Relaxed structures from a DFT study of the reaction Si-N + NH3 → Si-NH2 + H-N of one molecule with one Si-N bond in amorphous Si2N2O

They can include metastable forms, forms that only their symmetry keeps from distorting, and reference structures, such as a clean host or a free molecule. Many lattices were held, and may come from another functional. Learned potentials proposed many of the starting structures, and made any amorphous part.

A cell of the film with the gas or its products, at a minimum along the reaction's path (3 H, 45 N, 22 O and 44 Si atoms), relaxed in r2SCAN+rVV10:
114
Lattice="10.8818 0.0427 0.0285 0.0427 10.5321 -0.1121 0.0285 -0.1121 10.9284" pbc="T T T"
Si 9.446 8.613 -0.064
Si 2.771 0.112 0.091
Si 0.656 2.369 0.299
N 9.203 5.266 0.278
Si 7.091 0.089 0.628
Si 8.831 3.549 0.569
Si 2.236 5.005 0.656
Si 5.153 6.066 0.73
N 6.8 6.437 1.311
N 4.652 7.65 1.292
N 3.856 5.053 1.359
Si 8.498 6.28 1.532
N 9.288 7.887 1.528
O 6.674 9.416 1.451
N 3.441 10.484 1.53
O 7.138 1.392 1.567
N 1.826 7.938 1.604
Si 3.388 8.702 1.776
N 0.823 2.396 1.919
O 1.239 5.377 1.895
Si 6.213 7.94 1.921
N 8.92 3.002 2.279
Si 1.403 6.755 2.744
Si 7.678 1.992 2.957
Si 10.528 2.821 2.997
O 10.893 9.709 3.006
Si 3.749 5.213 3.109
O 8.742 5.724 3.09
Si 9.967 8.385 3.073
Si 3.353 0.199 3.368
N 3.684 9.067 3.459
N 6.534 7.97 3.594
N 5.311 5.382 3.748
N 2.802 6.544 3.684
N 10.876 7.065 3.721
N 2.91 3.934 3.819
O 1.91 0.62 3.923
N 7.214 0.486 3.954
O 10.304 1.574 4.111
N 6.678 2.861 4.065
N 10.856 4.199 4.056
Si 0.384 0.231 4.231
Si 9.952 5.644 4.211
O 8.876 8.817 4.206
Si 7.347 9.355 4.222
N 4.332 1.297 4.314
Si 3.418 7.845 4.58
Si 6.01 1.42 4.742
Si 6.012 6.691 4.669
Si 1.48 4.161 4.839
Si 6.017 4.241 4.815
Si 3.518 2.747 4.88
N 6.917 5.503 5.59
N 4.768 7.384 5.558
N 2.009 2.777 5.695
O 6.764 9.342 5.743
N 0.39 10.191 5.783
N 4.818 3.458 5.869
O 1.304 5.389 5.957
N 9.567 5.719 5.994
N 2.644 8.412 5.968
O 9.101 1.124 6.459
O 8.011 3.422 6.502
H 8.376 8.777 6.493
N 6.268 1.318 6.617
H 8.905 7.253 6.554
Si 8.119 5.036 6.716
Si 1.281 8.994 6.68
Si 0.129 6.018 6.908
Si 4.068 8.138 6.897
Si 10.546 0.744 7.107
Si 7.918 1.97 7.134
O 0.424 7.633 7.077
N 8.695 8.067 7.143
Si 6.257 10.128 7.061
Si 4.992 2.537 7.306
Si 2.016 2.644 7.355
N 4.646 9.71 7.375
H 9.602 8.383 7.485
N 3.485 1.727 7.594
O 0.57 1.943 7.668
O 6.403 7.113 7.798
O 2.134 4.087 8.103
N 1.885 9.841 8.104
Si 3.398 0.134 8.284
O 3.895 7.283 8.287
N 7.393 9.782 8.251
N 10.199 10.422 8.441
N 7.986 5.098 8.494
N 10.741 5.467 8.592
Si 7.481 8.081 8.648
N 5.789 3.128 8.689
N 8.064 1.708 8.791
Si 5.315 7.07 9.053
Si 8.582 0.117 9.152
Si 1.317 4.826 9.325
Si 6.618 4.499 9.447
Si 0.682 10.045 9.39
Si 9.242 5.779 9.526
N 8.724 7.431 9.724
O 3.79 0.463 9.828
Si 6.727 2.127 9.776
O 6.14 8.229 9.833
N 5.414 5.624 9.96
N 1.983 6.121 10.317
N 0.238 8.606 10.297
O 6.214 0.727 10.405
O 2.805 8.874 10.527
N 1.265 0.7 10.589
N 1.526 3.68 10.606
O 9.986 2.541 10.705
N 7.253 3.446 10.736
N 8.642 10.046 10.676
Si 1.627 7.736 10.83

A cell of the film with the gas or its products, at a minimum along the reaction's path (3 H, 45 N, 22 O and 44 Si atoms), relaxed in r2SCAN+rVV10:
114
Lattice="10.8818 0.0427 0.0285 0.0427 10.5321 -0.1121 0.0285 -0.1121 10.9284" pbc="T T T"
Si 2.767 0.165 0.152
Si 0.661 2.422 0.339
N 9.208 5.321 0.315
Si 7.143 0.154 0.616
Si 8.844 3.595 0.635
Si 2.276 5.039 0.697
Si 5.175 6.105 0.803
N 6.837 6.516 1.317
N 4.655 7.694 1.302
N 3.897 5.085 1.422
O 6.678 9.474 1.369
O 7.264 1.443 1.548
N 9.372 7.926 1.474
Si 8.528 6.356 1.569
N 1.871 7.978 1.611
N 3.461 10.517 1.579
Si 3.414 8.746 1.84
O 1.281 5.427 1.929
Si 6.217 8.031 1.898
N 0.832 2.485 1.956
N 8.928 3.095 2.355
Si 1.474 6.806 2.765
O 0.195 9.752 2.913
Si 7.71 2 3.017
Si 10.549 2.909 3.049
Si 10.091 8.503 2.982
Si 3.831 5.28 3.179
O 8.775 5.842 3.169
Si 3.392 0.252 3.424
N 6.5 8.086 3.526
N 3.679 9.112 3.52
N 2.854 6.598 3.728
N 0.062 7.125 3.683
N 5.392 5.49 3.83
O 1.964 0.762 3.936
N 2.971 4.004 3.878
N 7.378 0.514 3.954
O 8.984 9.027 3.979
O 10.351 1.651 4.149
N 6.636 2.818 4.125
N 10.906 4.297 4.105
Si 0.448 0.314 4.213
Si 10.053 5.765 4.241
Si 7.418 9.319 4.349
N 4.37 1.321 4.385
Si 3.478 7.88 4.644
H 7.721 5.321 4.747
Si 6.079 1.239 4.806
Si 5.937 4.204 4.806
Si 6.202 6.915 4.786
Si 3.543 2.773 4.923
Si 1.535 4.257 4.899
O 6.164 9.92 5.436
N 7.057 5.372 5.551
H 8.499 7.525 5.609
N 7.572 7.946 5.62
N 2.027 2.849 5.729
N 4.827 7.432 5.652
N 0.457 10.268 5.76
N 4.788 3.559 5.949
O 1.312 5.497 6.014
N 9.588 5.859 6.039
N 2.663 8.438 6.024
O 9.083 1.068 6.473
O 8.287 3.436 6.56
H 7.372 8.074 6.597
N 6.298 1.45 6.722
Si 1.288 9.071 6.697
Si 8.269 5.032 6.819
Si 0.13 6.165 6.954
Si 4.068 8.2 6.963
Si 6.192 10.228 7.048
Si 10.57 0.78 7.084
Si 7.965 2.001 7.15
O 0.344 7.777 7.095
Si 5.007 2.614 7.354
Si 2.02 2.692 7.382
N 3.501 1.785 7.634
N 4.655 9.74 7.552
O 0.56 1.999 7.665
O 6.482 7.117 7.97
N 7.504 9.633 8.027
O 2.133 4.133 8.135
N 1.908 9.915 8.125
O 3.89 7.269 8.307
Si 3.401 0.214 8.367
N 10.249 10.456 8.42
N 8.015 5.099 8.551
N 10.762 5.56 8.636
N 5.813 3.183 8.745
N 8.071 1.669 8.798
Si 7.327 8.185 8.949
Si 8.618 0.075 9.045
Si 5.262 7.056 9.114
Si 1.339 4.879 9.36
Si 0.707 10.096 9.399
Si 6.637 4.522 9.511
Si 9.261 5.814 9.556
N 8.726 7.486 9.668
Si 6.768 2.153 9.791
O 3.766 0.592 9.907
O 5.98 8.32 9.914
N 5.436 5.65 10.031
N 2.036 6.16 10.346
N 0.28 8.632 10.28
O 6.24 0.742 10.385
O 2.821 8.946 10.518
N 1.246 0.735 10.646
N 1.542 3.728 10.639
N 8.614 10.016 10.569
O 9.99 2.592 10.754
N 7.286 3.465 10.768
Si 1.678 7.782 10.84
Si 9.529 8.528 10.821

A cell of the film after the reaction (3 H, 45 N, 22 O and 44 Si atoms), relaxed in r2SCAN+rVV10:
114
Lattice="10.8818 0.0427 0.0285 0.0427 10.5321 -0.1121 0.0285 -0.1121 10.9284" pbc="T T T"
Si 2.819 0.165 0.109
Si 0.705 2.434 0.33
N 9.242 5.353 0.332
Si 7.197 0.236 0.575
Si 8.886 3.628 0.594
Si 2.304 5.054 0.714
Si 5.187 6.124 0.785
N 6.837 6.567 1.316
N 4.641 7.719 1.26
O 6.699 9.543 1.277
O 7.234 1.521 1.523
N 3.933 5.107 1.455
N 9.345 7.975 1.507
N 3.49 10.523 1.543
Si 8.537 6.375 1.573
N 1.836 7.982 1.618
Si 6.208 8.112 1.782
Si 3.381 8.752 1.808
O 1.274 5.439 1.917
N 0.841 2.484 1.95
N 8.958 3.129 2.312
Si 1.419 6.809 2.777
Si 7.681 2.155 2.952
Si 10.564 2.934 3.042
Si 10.038 8.515 3.033
O 0.125 9.768 2.956
O 8.764 5.826 3.124
Si 3.843 5.308 3.212
Si 3.382 0.26 3.368
N 6.401 8.325 3.418
N 3.596 9.124 3.496
N 2.822 6.606 3.725
N 10.883 7.173 3.744
N 7.249 0.692 3.897
O 1.962 0.791 3.888
N 2.954 4.032 3.869
N 5.427 5.559 3.91
O 8.887 9.056 4.044
O 10.35 1.674 4.148
N 6.673 3.019 4.092
N 10.897 4.325 4.081
Si 7.35 9.569 4.114
Si 0.454 0.343 4.221
N 4.364 1.346 4.305
Si 9.957 5.747 4.28
Si 6.086 7.082 4.556
Si 3.398 7.91 4.631
Si 6.029 1.547 4.747
Si 3.464 2.751 4.872
Si 1.508 4.285 4.896
Si 5.951 4.297 4.955
H 8.302 7.667 5.03
N 7.557 7.076 5.356
N 4.803 7.508 5.567
O 6.707 9.574 5.601
N 1.97 2.844 5.701
N 0.507 10.278 5.755
N 4.711 3.448 5.866
O 1.343 5.515 6.019
N 2.647 8.437 6.04
N 9.614 5.751 6.076
N 6.733 4.896 6.329
H 7.505 7.149 6.358
O 9.083 0.909 6.451
O 8.65 3.32 6.54
N 6.335 1.427 6.625
H 6.171 5.636 6.745
Si 1.278 9.059 6.713
Si 8.333 4.881 6.877
Si 4.098 8.238 6.913
Si 0.128 6.147 6.955
Si 6.341 10.174 7.019
Si 10.59 0.763 7.076
Si 8.043 1.958 7.083
O 0.32 7.772 7.082
Si 5.016 2.604 7.32
Si 2.019 2.685 7.359
N 4.732 9.774 7.431
N 3.504 1.776 7.607
O 0.565 1.989 7.662
O 6.527 7.134 7.958
O 2.156 4.118 8.125
N 7.575 9.639 8.102
N 1.956 9.89 8.126
Si 3.453 0.199 8.312
O 3.948 7.294 8.255
N 10.304 10.45 8.422
N 8.112 5.067 8.609
N 8.11 1.673 8.745
N 5.838 3.18 8.708
N 10.818 5.584 8.663
Si 7.377 8.181 8.94
Si 8.68 0.094 9.06
Si 5.297 7.068 9.097
Si 1.389 4.881 9.36
Si 0.755 10.099 9.399
Si 6.682 4.527 9.485
Si 9.317 5.833 9.58
Si 6.813 2.172 9.732
N 8.756 7.505 9.704
O 3.84 0.527 9.858
O 6.015 8.315 9.904
N 5.464 5.653 10.013
O 6.287 0.768 10.335
N 0.301 8.644 10.29
N 2.09 6.164 10.351
O 2.84 8.93 10.536
N 1.308 0.755 10.622
N 1.603 3.735 10.646
N 8.706 10.099 10.607
O 10.04 2.626 10.725
N 7.321 3.467 10.741
Si 1.683 7.776 10.842
Si 9.552 8.569 10.848
